Relaxed crystal structures

Li2CO3 (P42mc), relaxed in r2SCAN:
{"group": "P4_2mc", "cell": {"a": 5.25, "c": 4.989}, "sites": [["Li", "4e", 0.2683, 0.5, 0.698], ["C", "2c", 0, 0.5, 0.208], ["O", "2c", 0, 0.5, 0.4626], ["O", "4e", 0.2142, 0.5, 0.0792]]}

Li2CO3 (Cc), relaxed in r2SCAN:
{"group": "Cc", "cell": {"a": 6.663, "b": 7.544, "c": 5.259, "beta": 96.16}, "sites": [["Li", "4a", 0.3325, 0.4068, 0.51], ["Li", "4a", 0.2778, -0.0085, 0.1634], ["C", "4a", 0.0785, 0.7089, 0.3809], ["O", "4a", 0.2145, 0.6027, 0.3226], ["O", "4a", 0.1102, 0.8779, 0.3981], ["O", "4a", 0.9011, 0.6533, 0.4214]]}

Li2CO3 (C2), relaxed in r2SCAN:
{"group": "C2", "cell": {"a": 7.941, "b": 6.576, "c": 5.036, "beta": 90.94}, "sites": [["Li", "4c", 0.1096, 0.056, 0.1924], ["Li", "2a", 0, 0.5183, 0], ["Li", "2b", 0, 0.502, 0.5], ["C", "4c", 0.7899, 0.8281, 0.2369], ["O", "4c", 0.8836, 0.9818, 0.2073], ["O", "4c", 0.6276, 0.8463, 0.2435], ["O", "4c", 0.8507, 0.6449, 0.2548]]}
